Relaxed structures: P4/nmm BiOBr(001) on Fd-3m Ge(100)

1 cell of BiOBr(001) on 1 of Ge(100), with [010] along [011]; the film is strained by +1.9% and +1.9% in the plane and −2.3% along its normal. The learned potential PET-MAD placed the film on the substrate, for up to three pairs of terminations. DFT then relaxed up to 6 Å on each side of the interface, with the rest of the substrate held and the rest of the film rigid, and the same atoms of each slab alone.

The interface (6 Bi, 6 Br, 16 Ge, 2 H and 6 O atoms), relaxed in r2SCAN+rVV10:
36
Lattice="4.0008 0 0 0 4.0008 0 0 0 60.48" pbc="T T F"
H 1.194 2.016 7.333
H 2.812 2.007 7.338
Ge 0.005 2.009 8.278
Ge 0.003 0.008 9.655
Ge 2.004 0.005 11.064
Ge 2.001 2.005 12.485
Ge 0 2 13.902
Ge 0 0 15.316
Ge 2 0 16.731
Ge 2 2 18.145
Ge 0 2 19.56
Ge 0 0 20.974
Ge 2 0 22.389
Ge 2 2 23.803
Ge 0.004 1.999 25.223
Ge 3.999 4 26.651
Ge 1.973 3.998 28.13
Ge 2.943 1.997 29.26
Br 1.585 2.007 31.868
Bi 3.59 0.006 33.41
O 1.595 0.006 34.601
O 3.601 2.006 34.602
Bi 1.595 2.006 35.825
Br 3.606 0.006 37.311
Br 1.607 2.009 39.813
Bi 3.607 0.007 41.325
O 1.606 0.007 42.543
O 3.607 2.007 42.54
Bi 1.605 2.007 43.759
Br 3.606 0.006 45.267
Br 1.607 2.009 47.769
Bi 3.601 0.009 49.274
O 1.604 0.01 50.488
O 3.605 2.008 50.488
Bi 1.598 2.005 51.698
Br 3.605 0.015 53.256

The strained slab of P4/nmm BiOBr(001) alone (6 Bi, 6 Br and 6 O atoms), relaxed in r2SCAN+rVV10:
18
Lattice="4.0008 0 0 0 4.0008 0 0 0 34.56" pbc="T T F"
Br 1.643 2.004 6.565
Bi 3.642 0 8.121
O 1.644 0.003 9.332
O 3.643 2.002 9.331
Bi 1.642 2.005 10.548
Br 3.644 0.003 12.05
Br 1.645 2.006 14.552
Bi 3.645 0.004 16.064
O 1.645 0.004 17.281
O 3.645 2.003 17.279
Bi 1.644 2.003 18.498
Br 3.644 0.003 20.006
Br 1.645 2.006 22.507
Bi 3.64 0.006 24.013
O 1.642 0.006 25.227
O 3.644 2.004 25.227
Bi 1.636 2.001 26.436
Br 3.644 0.011 27.995
